Relaxed crystal structures

La2O3 (P-3m1), relaxed in BEEF-vdW:
{"group": "P-3m1", "cell": {"a": 3.951, "c": 6.237}, "sites": [["La", "2d", "1/3", "2/3", 0.2473], ["O", "2d", "1/3", "2/3", 0.6459], ["O", "1a", 0, 0, 0]]}

SrBe2Sb2 (P-3m1), relaxed in r2SCAN:
{"group": "P-3m1", "cell": {"a": 4.255, "c": 7.59}, "sites": [["Sb", "2d", "1/3", "2/3", 0.2893], ["Be", "2d", "1/3", "2/3", 0.6286], ["Sr", "1a", 0, 0, 0]]}
